Relaxed structures from a DFT study of O on N's site next to interstitial H in BN (F-43m)

They can include metastable forms and reference structures, such as a clean host or a free molecule. Learned potentials proposed many of the starting structures, and made any amorphous part.

A periodic cell (B128HN127O, charge +2), relaxed in HSE06:
257
Lattice="-7.1926 7.1926 7.1926 7.1926 -7.1926 7.1926 7.1926 7.1926 -7.1926" pbc="T T T"
B 5.398 7.192 -5.399
N 6.301 6.288 -4.502
N 4.499 8.09 -4.496
B 7.195 3.59 -3.589
B 5.399 5.391 -3.6
N 8.092 2.697 -2.697
N 2.702 4.494 -2.698
N 6.299 4.492 -2.703
N 4.5 6.292 -2.701
N 4.491 9.891 -2.687
B 3.594 1.798 -1.797
B 7.191 1.797 -1.792
B 10.788 1.8 -1.795
B 1.802 3.595 -1.797
B 5.396 3.594 -1.799
B 8.992 3.597 -1.791
B 3.602 5.389 -1.803
B 7.196 5.393 -1.799
B 5.402 7.188 -1.805
B 3.611 8.963 -1.828
N 2.54 9.778 -1.006
N 4.495 0.898 -0.897
N 8.094 0.902 -0.899
N 11.687 0.901 -0.902
N 2.698 2.697 -0.9
N 6.294 2.697 -0.9
N 9.89 2.699 -0.899
N 0.901 4.495 -0.897
N 4.497 4.495 -0.903
N 8.093 4.496 -0.9
N 2.698 6.292 -0.902
N 6.295 6.294 -0.903
N 4.493 8.1 -0.898
H 2.702 10.496 -0.333
B 1.769 8.878 -0.053
B 3.598 0.013 0.003
B 7.204 0.011 0.004
B 10.789 0.002 -0.002
B 1.797 1.802 -0.001
B 5.395 1.802 0.001
B 8.993 1.801 0.001
B 0 3.595 0.002
B 3.596 3.596 -0.003
B 7.192 3.598 -0.001
B 1.798 5.387 0
B 5.395 5.394 -0.005
B 3.601 7.182 -0.01
N 4.508 -0.884 0.911
N 8.099 -0.895 0.9
N -0.897 0.897 0.897
N 2.698 0.9 0.899
N 6.297 0.904 0.9
N 9.893 0.9 0.898
N 0.899 2.696 0.899
N 4.493 2.699 0.895
N 8.092 2.699 0.898
N -0.901 4.492 0.902
N 2.696 4.496 0.897
N 6.291 4.498 0.895
N 0.894 6.288 0.901
N 4.492 6.298 0.894
N -0.899 8.092 0.904
N 2.683 8.101 0.887
O 0.906 9.883 0.886
N -0.891 11.68 0.893
B 7.213 -1.787 1.809
B 3.634 -1.745 1.85
B 1.802 0.009 1.798
B 5.408 0.019 1.81
B 8.997 0.001 1.795
B 0.001 1.798 1.797
B 3.597 1.804 1.798
B 7.193 1.803 1.793
B 10.792 1.797 1.795
B -1.799 3.592 1.799
B 1.798 3.595 1.797
B 5.388 3.6 1.79
B 8.989 3.598 1.794
B -0.005 5.385 1.803
B 3.593 5.394 1.794
B 7.189 5.398 1.792
B 1.789 7.179 1.799
B 5.393 7.195 1.792
B 3.593 8.994 1.803
B 0.004 12.592 1.792
B -0.057 8.933 1.852
B 1.85 10.824 1.857
N 4.511 -2.685 2.715
N 8.1 -2.696 2.701
N 2.703 -0.89 2.706
N 6.301 -0.893 2.703
N 9.895 -0.902 2.694
N 0.902 0.897 2.695
N 4.497 0.905 2.7
N 8.092 0.897 2.692
N -0.899 2.695 2.699
N 2.698 2.699 2.696
N 6.282 2.7 2.686
N 9.888 2.695 2.696
N -2.701 4.491 2.702
N 0.897 4.494 2.699
N 4.491 4.5 2.692
N 8.086 4.498 2.692
N -0.904 6.289 2.703
N 2.692 6.298 2.693
N 6.289 6.299 2.692
N -2.701 8.087 2.702
N 0.894 8.095 2.693
N 4.489 8.101 2.688
N -0.893 9.885 2.691
N 2.695 9.893 2.693
N -2.691 11.684 2.693
N 0.91 11.679 2.685
B 3.609 -3.587 3.617
B 7.207 -3.592 3.608
B 1.808 -1.79 3.609
B 5.411 -1.785 3.616
B 8.998 -1.801 3.595
B 0.005 -0.002 3.593
B 3.603 0.014 3.609
B 7.197 0.002 3.596
B 10.794 -0.009 3.586
B -1.792 1.793 3.592
B 1.801 1.8 3.596
B 5.39 1.804 3.593
B 8.985 1.792 3.575
B 0.002 3.592 3.596
B 3.593 3.601 3.593
B 7.168 3.6 3.569
B 10.786 3.592 3.592
B -1.804 5.386 3.601
B 1.795 5.392 3.595
B 5.386 5.402 3.588
B 8.982 5.397 3.589
B -0.011 7.18 3.608
B 3.591 7.195 3.593
B -1.809 8.981 3.606
B 1.792 8.989 3.61
B -3.595 10.787 3.596
N 4.496 -4.493 4.495
N 8.096 -4.495 4.499
N 2.701 -2.696 4.497
N 6.299 -2.695 4.502
N 0.903 -0.901 4.492
N 4.498 -0.895 4.502
N 8.093 -0.903 4.494
N -0.895 0.897 4.493
N 2.7 0.903 4.499
N 6.287 0.898 4.494
N 9.887 0.89 4.486
N 0.901 2.696 4.495
N 4.495 2.701 4.495
N 8.052 2.69 4.457
N -0.9 4.492 4.502
N 2.696 4.498 4.493
N 6.286 4.5 4.489
N 9.879 4.483 4.501
N -2.703 6.284 4.505
N 0.898 6.294 4.495
N 4.491 6.3 4.489
N 8.088 6.294 4.494
N -4.497 8.09 4.497
N -0.902 8.088 4.498
N 2.694 8.095 4.491
N -2.696 9.887 4.494
B 8.916 3.583 5.313
B 7.192 -5.391 5.394
B 5.398 -3.595 5.401
B 3.6 -1.795 5.403
B 7.195 -1.802 5.4
B 1.803 0.001 5.397
B 5.391 0 5.4
B 8.991 -0.024 5.38
B 0.01 1.794 5.39
B 3.596 1.802 5.397
B 7.17 1.79 5.376
B -1.778 3.585 5.395
B 1.801 3.597 5.393
B 5.381 3.606 5.383
B -3.61 5.4 5.397
B 0.006 5.393 5.396
B 3.592 5.399 5.39
B 7.176 5.409 5.378
B -1.802 7.193 5.399
B 1.797 7.194 5.396
B 5.389 7.199 5.389
N 8.091 -6.294 6.292
N 6.294 -4.495 6.294
N 4.494 -2.699 6.296
N 2.699 -0.898 6.295
N 6.285 -0.907 6.298
N 0.902 0.898 6.292
N 4.497 0.902 6.298
N 8.054 0.866 6.291
N -0.891 2.698 6.295
N 2.698 2.699 6.294
N 6.295 2.697 6.296
N -2.671 4.511 6.313
N 0.902 4.497 6.294
N 4.494 4.498 6.29
N 8.088 4.482 6.291
N -4.496 6.292 6.297
N -0.888 6.303 6.297
N 2.697 6.296 6.291
N 6.291 6.295 6.289
B 7.137 3.64 7.14
B 7.19 -7.187 7.187
B 5.394 -5.394 7.192
B 3.596 -3.597 7.195
B 1.799 -1.798 7.194
B 5.389 -1.805 7.197
B 0.004 -0.001 7.189
B 3.595 0 7.197
B 7.173 -0.03 7.196
B -1.774 1.795 7.182
B 1.802 1.798 7.192
B 5.382 1.798 7.197
B 0.017 3.598 7.194
B 3.592 3.598 7.191
B -5.396 5.416 7.18
B -1.747 5.44 7.215
B 1.803 5.397 7.192
B 5.385 5.403 7.183
B -3.304 3.823 7.427
N 4.496 -4.497 8.092
N 2.697 -2.697 8.093
N 0.898 -0.897 8.09
N 4.493 -0.901 8.096
N -0.898 0.904 8.089
N 2.697 0.898 8.093
N -2.667 2.712 8.111
N 0.903 2.698 8.093
N 4.495 2.696 8.092
N -4.467 4.503 8.109
N -0.879 4.507 8.104
N 2.7 4.496 8.091
N -6.286 6.288 8.087
N 4.499 6.292 8.089
B 3.592 -1.802 8.993
B 1.796 -0.001 8.99
B 5.381 -0.013 9.002
B 0.009 1.798 8.991
B 3.591 1.795 8.994
B -1.743 3.618 9.039
B 1.804 3.597 8.992
B 5.386 3.592 8.988
B 3.599 5.393 8.987
N 2.694 -0.902 9.893
N 0.899 0.9 9.889
N -0.886 2.7 9.901
N 2.699 2.696 9.891
B -0.005 0.004 10.784
B 3.589 -0.004 10.793
B -1.797 1.801 10.792
B 1.798 1.799 10.789
N -0.902 0.902 11.685
B 1.792 0.007 12.583

A periodic cell (B128HN127O), relaxed in HSE06:
257
Lattice="-7.1926 7.1926 7.1926 7.1926 -7.1926 7.1926 7.1926 7.1926 -7.1926" pbc="T T T"
B 7.192 5.404 -5.405
N 4.498 4.494 -4.494
N 8.096 4.51 -4.51
N 6.294 6.296 -4.498
N 4.496 8.091 -4.495
B 3.598 3.593 -3.593
B 7.199 3.626 -3.626
B 5.397 5.395 -3.601
B 3.598 7.191 -3.596
B 5.393 8.99 -3.597
O 8.188 2.794 -2.795
N 4.497 2.695 -2.695
N 2.698 4.494 -2.696
N 6.309 4.49 -2.704
N 4.499 6.29 -2.697
N 2.699 8.09 -2.696
N 4.493 9.887 -2.699
B 3.58 1.796 -1.796
B 10.791 1.803 -1.803
B 1.796 3.598 -1.796
B 5.395 3.602 -1.797
B 9.02 3.626 -1.805
B 3.595 5.394 -1.797
B 7.197 5.397 -1.803
B 1.798 7.192 -1.797
B 5.396 7.191 -1.799
B 3.596 8.988 -1.799
B 6.898 1.504 -1.504
N 4.439 0.896 -0.896
H 6.256 0.862 -0.862
N 8.147 0.872 -0.872
N 11.685 0.902 -0.902
N 2.689 2.702 -0.897
N 9.884 2.704 -0.915
N 6.266 2.753 -0.872
N 0.897 4.498 -0.897
N 4.491 4.501 -0.9
N 8.098 4.49 -0.915
N 2.696 6.295 -0.899
N 6.296 6.291 -0.902
N 0.899 8.092 -0.899
N 4.497 8.09 -0.9
N 2.695 9.887 -0.9
B 3.579 -0.002 0.002
B 7.202 -0.022 0.022
B 10.788 0 0
B 1.794 1.8 0.002
B 5.371 1.808 0.022
B 8.995 1.797 -0.001
B -0.001 3.597 0.001
B 3.59 3.599 0.004
B 7.191 3.602 -0.001
B 1.797 5.397 0.002
B 5.393 5.394 0
B 0 7.194 0.001
B 3.597 7.192 -0.002
B 1.799 8.99 -0.003
B 3.595 10.786 -0.004
B 1.794 12.587 -0.004
N 0.896 -0.895 0.895
N 4.493 -0.9 0.9
N 8.097 -0.919 0.919
N 11.688 -0.899 0.899
N 2.687 0.9 0.906
N 9.894 0.899 0.903
N 0.896 2.699 0.9
N 4.475 2.703 0.919
N 8.089 2.695 0.897
N 11.684 2.697 0.895
N 2.693 4.499 0.901
N 6.293 4.501 0.903
N 9.888 4.494 0.895
N 0.898 6.298 0.902
N 4.495 6.294 0.899
N 8.091 6.29 0.895
N -0.897 8.094 0.902
N 2.699 8.092 0.897
N 6.294 8.09 0.897
N 0.901 9.892 0.896
N 6.289 0.896 0.955
B 3.598 -1.795 1.795
B 7.194 -1.808 1.808
B 10.79 -1.799 1.799
B 1.794 0.004 1.799
B 5.392 -0.002 1.815
B 8.993 -0.004 1.804
B 12.586 0.002 1.797
B -0.003 1.799 1.797
B 3.586 1.8 1.808
B 7.19 1.796 1.814
B 10.788 1.797 1.799
B 1.795 3.598 1.801
B 5.39 3.599 1.804
B 8.987 3.593 1.796
B -0.002 5.394 1.798
B 3.595 5.396 1.799
B 7.19 5.394 1.799
B -1.799 7.192 1.798
B 1.802 7.196 1.798
B 5.396 7.192 1.797
B 0.004 8.995 1.795
B 3.606 8.991 1.788
B -1.795 10.793 1.798
B 1.803 10.795 1.785
N 4.499 -2.696 2.696
N 8.093 -2.704 2.704
N 2.698 -0.895 2.696
N 6.294 -0.906 2.707
N 9.893 -0.902 2.701
N 0.895 0.9 2.698
N 4.488 0.9 2.707
N 8.096 0.897 2.705
N -0.902 2.696 2.695
N 2.69 2.699 2.704
N 6.291 2.702 2.705
N 9.888 2.695 2.696
N 0.897 4.496 2.698
N 4.492 4.499 2.701
N 8.089 4.494 2.696
N -0.899 6.29 2.692
N 2.696 6.297 2.698
N 6.292 6.295 2.698
N 0.905 8.108 2.702
N 4.497 8.092 2.695
N -0.883 9.896 2.702
N 2.711 9.894 2.683
B 3.608 -3.591 3.591
B 7.194 -3.6 3.6
B 1.803 -1.786 3.591
B 5.398 -1.799 3.6
B 8.992 -1.801 3.599
B -0.001 0.003 3.595
B 3.595 0.004 3.6
B 7.194 -0.002 3.6
B 1.794 1.8 3.6
B 5.392 1.8 3.6
B 8.992 1.796 3.598
B -0.003 3.595 3.595
B 3.593 3.598 3.599
B 7.19 3.598 3.598
B 10.786 3.593 3.594
B -1.803 5.389 3.594
B 1.795 5.396 3.599
B 5.392 5.397 3.597
B 8.987 5.392 3.594
B -0.002 7.194 3.591
B 3.596 7.196 3.592
B 7.191 7.192 3.596
B -1.798 8.989 3.591
B 1.827 8.998 3.567
N -0.927 8.065 4.439
N 4.498 -4.493 4.493
N 8.09 -4.497 4.497
N 2.711 -2.683 4.491
N 6.294 -2.699 4.498
N 0.901 -0.896 4.493
N 4.498 -0.895 4.497
N 8.093 -0.9 4.498
N -0.9 0.899 4.495
N 2.695 0.9 4.498
N 6.294 0.9 4.497
N 0.897 2.697 4.497
N 4.493 2.699 4.498
N 8.09 2.696 4.496
N -0.902 4.488 4.491
N 2.696 4.496 4.497
N 6.291 4.498 4.497
N 9.883 4.489 4.494
N -2.718 6.274 4.489
N 0.896 6.295 4.497
N 4.492 6.298 4.495
N 8.088 6.292 4.494
N 2.691 8.108 4.489
B 7.192 -5.395 5.395
B 5.397 -3.595 5.395
B 3.606 -1.788 5.395
B 7.193 -1.798 5.397
B 1.799 0.003 5.395
B 5.397 0.003 5.396
B -0.001 1.798 5.395
B 3.596 1.799 5.397
B 7.192 1.798 5.394
B -1.801 3.593 5.393
B 1.799 3.595 5.397
B 5.393 3.597 5.395
B 8.987 3.593 5.393
B -3.607 5.385 5.393
B -0.003 5.379 5.397
B 3.596 5.394 5.396
B 7.19 5.395 5.393
B -1.821 7.17 5.384
B 1.803 7.194 5.396
B 5.392 7.194 5.393
N 8.089 -6.293 6.293
N 6.293 -4.495 6.293
N 4.497 -2.695 6.293
N 2.699 -0.897 6.293
N 6.294 -0.897 6.295
N 0.899 0.899 6.293
N 4.497 0.9 6.295
N -0.899 2.695 6.293
N 2.699 2.696 6.296
N 6.293 2.697 6.294
N -2.705 4.486 6.293
N 0.903 4.488 6.295
N 4.496 4.495 6.294
N 8.088 4.494 6.292
N -0.903 6.238 6.297
N -4.506 6.287 6.293
N 2.702 6.29 6.293
N 6.291 6.295 6.292
B 7.19 -7.19 7.19
B 5.392 -5.393 7.191
B 3.596 -3.592 7.189
B 1.802 -1.798 7.189
B 5.396 -1.797 7.193
B 0 -0.002 7.191
B 3.597 0.002 7.193
B -1.796 1.796 7.19
B 1.798 1.797 7.193
B 5.396 1.799 7.194
B 0.001 3.593 7.195
B 3.598 3.595 7.195
B 7.191 3.597 7.189
B -1.801 5.377 7.195
B 1.8 5.389 7.197
B 5.393 5.396 7.191
N 6.291 -6.292 8.09
N 6.292 -2.698 8.091
N 4.495 -0.899 8.091
N 2.696 0.899 8.091
N -2.694 2.695 8.088
N 0.9 2.694 8.093
N 4.499 2.697 8.095
N -4.495 4.496 8.088
N -0.899 4.486 8.098
N 2.701 4.492 8.094
N 6.294 4.498 8.089
B 5.392 -3.597 8.988
B 3.595 -1.799 8.989
B 1.797 -0.002 8.988
B 0 1.796 8.99
B 3.595 1.797 8.991
B -1.795 3.593 8.991
B 1.799 3.593 8.993
N 4.492 -2.701 9.886
N 2.693 -0.902 9.886
N 0.897 0.897 9.888
N 4.491 0.899 9.885
N -0.898 2.694 9.891
N 2.698 2.695 9.891
B 3.59 -0.004 10.786
B -1.796 1.797 10.788
B 1.796 1.796 10.788
N -0.9 0.899 11.688
N 2.689 0.897 11.683
B 1.794 -0.002 12.585

A periodic cell (B128HN127O, charge +2), relaxed in DD-r2SCAN (22.4% exact exchange):
257
Lattice="-7.1836 7.1836 7.1836 7.1836 -7.1836 7.1836 7.1836 7.1836 -7.1836" pbc="T T T"
N 6.286 8.078 -6.288
N 6.292 6.278 -4.496
N 4.492 8.078 -4.491
B 7.185 3.584 -3.584
B 5.391 5.382 -3.596
B 5.392 8.973 -3.596
N 2.697 4.487 -2.695
N 6.29 4.484 -2.7
N 4.493 6.282 -2.697
N 4.484 9.877 -2.683
B 3.588 1.795 -1.795
B 7.18 1.794 -1.789
B 10.772 1.797 -1.793
B 1.798 3.59 -1.794
B 5.388 3.588 -1.796
B 8.979 3.592 -1.789
B 3.596 5.381 -1.8
B 7.186 5.385 -1.797
B 5.394 7.177 -1.803
B 3.606 8.95 -1.826
N 2.535 9.765 -1.003
N 4.487 0.896 -0.896
N 8.082 0.9 -0.897
N 2.693 2.692 -0.898
N 6.284 2.692 -0.899
N 9.876 2.694 -0.898
N 0.898 4.488 -0.896
N 4.49 4.488 -0.901
N 8.081 4.489 -0.899
N 2.693 6.283 -0.901
N 6.285 6.285 -0.902
N 4.486 8.088 -0.897
H 2.696 10.475 -0.329
B 1.765 8.864 -0.053
B 3.592 0.011 0.004
B 7.194 0.009 0.005
B 10.774 0.001 -0.002
B 1.793 1.798 -0.001
B 5.386 1.799 0.001
B 8.98 1.797 0.001
B 12.569 1.796 -0.001
B -0.002 3.589 0.002
B 3.59 3.59 -0.002
B 7.182 3.592 0
B 10.774 3.59 0.003
B 1.794 5.379 0
B 5.387 5.385 -0.005
B 8.978 5.387 0.001
B 3.595 7.172 -0.01
N 4.501 -0.885 0.91
N 8.087 -0.895 0.899
N 2.693 0.897 0.898
N 6.288 0.902 0.899
N 9.879 0.898 0.897
N 0.896 2.692 0.898
N 4.486 2.694 0.895
N 8.08 2.695 0.897
N 11.672 2.691 0.899
N -0.902 4.485 0.902
N 2.691 4.489 0.896
N 6.281 4.492 0.894
N 9.875 4.488 0.899
N 0.891 6.279 0.9
N 4.484 6.289 0.893
N 8.079 6.286 0.896
N -0.9 8.081 0.904
N 2.677 8.09 0.886
O 0.903 9.869 0.885
N -0.892 11.663 0.892
B 7.203 -1.786 1.807
B 3.628 -1.743 1.848
B 1.798 0.008 1.796
B 5.4 0.018 1.808
B 8.984 -0.001 1.793
B 12.573 -0.002 1.792
B 0 1.794 1.795
B 3.591 1.801 1.796
B 7.182 1.8 1.792
B 10.776 1.793 1.793
B 1.794 3.59 1.795
B 5.379 3.594 1.788
B 8.976 3.592 1.792
B -0.007 5.377 1.801
B 3.587 5.386 1.791
B 7.178 5.39 1.789
B 1.785 7.168 1.797
B 5.385 7.185 1.789
B 3.586 8.982 1.801
B 0.002 12.574 1.789
B -0.06 8.92 1.851
B 1.847 10.81 1.856
N 4.504 -2.683 2.712
N 8.088 -2.693 2.698
N 2.699 -0.89 2.703
N 6.292 -0.893 2.701
N 9.881 -0.902 2.691
N 0.9 0.895 2.692
N 4.49 0.903 2.697
N 8.08 0.895 2.689
N -0.9 2.69 2.696
N 2.692 2.694 2.693
N 6.273 2.696 2.683
N 9.874 2.691 2.693
N -2.699 4.484 2.699
N 0.894 4.487 2.696
N 4.483 4.493 2.689
N 8.073 4.491 2.689
N -0.905 6.279 2.7
N 2.686 6.289 2.689
N 6.279 6.29 2.689
N -2.699 8.075 2.699
N 0.891 8.084 2.689
N 4.481 8.09 2.684
N -0.893 9.871 2.687
N 2.69 9.88 2.69
N -2.689 11.668 2.69
N 0.908 11.663 2.681
B 3.603 -3.583 3.613
B 7.196 -3.589 3.604
B 1.804 -1.789 3.605
B 5.403 -1.784 3.612
B 8.986 -1.8 3.591
B 0.004 -0.003 3.588
B 3.598 0.013 3.605
B 7.186 0.001 3.592
B 10.779 -0.011 3.581
B 1.798 1.797 3.591
B 5.381 1.801 3.589
B 8.972 1.788 3.571
B 0 3.586 3.592
B 3.587 3.595 3.588
B 7.158 3.594 3.565
B 10.77 3.586 3.588
B -1.803 5.378 3.597
B 1.791 5.384 3.591
B 5.377 5.394 3.583
B 8.969 5.389 3.584
B -0.013 7.17 3.604
B 3.584 7.185 3.589
B 7.177 7.187 3.586
B -1.809 8.969 3.602
B 1.788 8.976 3.605
B -3.592 10.772 3.591
N 4.488 -4.488 4.49
N 8.084 -4.49 4.493
N 2.696 -2.693 4.492
N 6.29 -2.693 4.497
N 0.901 -0.902 4.487
N 4.491 -0.894 4.497
N 8.081 -0.903 4.489
N -0.896 0.894 4.488
N 2.695 0.9 4.493
N 6.277 0.896 4.489
N 9.873 0.887 4.481
N 0.899 2.692 4.489
N 4.487 2.697 4.49
N 8.04 2.686 4.452
N -0.901 4.485 4.496
N 2.691 4.491 4.488
N 6.276 4.494 4.483
N 9.864 4.475 4.496
N -2.702 6.275 4.5
N 0.894 6.285 4.49
N 4.483 6.291 4.484
N 8.075 6.285 4.489
N -0.903 8.076 4.493
N 2.688 8.084 4.486
N 6.281 8.084 4.486
N -2.694 9.874 4.489
N 0.897 9.875 4.49
B 8.903 3.577 5.307
B 7.181 -5.386 5.387
B 5.389 -3.591 5.395
B 3.594 -1.794 5.397
B 7.184 -1.801 5.393
B 1.799 0 5.39
B 5.383 -0.001 5.394
B 8.979 -0.026 5.374
B 0.009 1.79 5.383
B 3.59 1.799 5.39
B 7.159 1.787 5.369
B -1.778 3.579 5.388
B 1.797 3.591 5.386
B 5.372 3.601 5.376
B -3.608 5.392 5.391
B 0.004 5.385 5.39
B 3.585 5.392 5.383
B 7.165 5.401 5.371
B -1.802 7.183 5.393
B 1.793 7.184 5.39
B 5.38 7.189 5.382
N 6.284 -4.491 6.286
N 4.487 -2.696 6.289
N 2.694 -0.898 6.288
N 6.276 -0.906 6.291
N 0.899 0.896 6.284
N 4.49 0.9 6.291
N 8.043 0.864 6.284
N -0.892 2.693 6.287
N 2.693 2.694 6.286
N 6.285 2.693 6.289
N -2.67 4.503 6.307
N 0.899 4.49 6.287
N 4.486 4.492 6.283
N 8.076 4.475 6.284
N -4.493 6.282 6.289
N -0.889 6.294 6.29
N 2.692 6.287 6.284
N 6.281 6.286 6.281
N 4.487 8.082 6.283
B 7.126 3.635 7.131
B 7.179 -7.179 7.178
B 5.381 -1.804 7.189
B 0.003 -0.003 7.18
B 3.588 -0.002 7.188
B 7.163 -0.031 7.188
B -1.774 1.792 7.173
B 1.798 1.794 7.184
B 5.373 1.795 7.188
B 0.015 3.592 7.186
B 3.586 3.593 7.182
B -5.391 5.408 7.171
B -1.746 5.432 7.206
B 1.799 5.389 7.184
B 5.376 5.396 7.174
B -3.305 3.815 7.415
N 4.486 -0.901 8.086
N -0.899 0.901 8.078
N 2.692 0.896 8.084
N -2.667 2.708 8.1
N 0.9 2.694 8.083
N 4.487 2.692 8.083
N -4.463 4.495 8.099
N -0.88 4.5 8.095
N 2.695 4.489 8.081
N -6.28 6.279 8.077
N 4.491 6.283 8.079
B 5.385 -3.597 8.981
B 3.586 -1.801 8.982
B 1.792 -0.002 8.979
B 5.372 -0.015 8.991
B 0.007 1.795 8.979
B 3.585 1.792 8.983
B -1.742 3.612 9.028
B 1.8 3.591 8.981
B 5.377 3.586 8.977
B 3.592 5.385 8.976
N 2.688 -0.902 9.881
N 0.896 0.898 9.877
N -0.887 2.696 9.888
N 2.694 2.691 9.878
B 3.582 -0.006 10.78
B -1.797 1.798 10.779
B 1.794 1.795 10.776
N 2.69 0.894 11.675
B 1.787 0.006 12.567
N 0.895 0.897 13.468
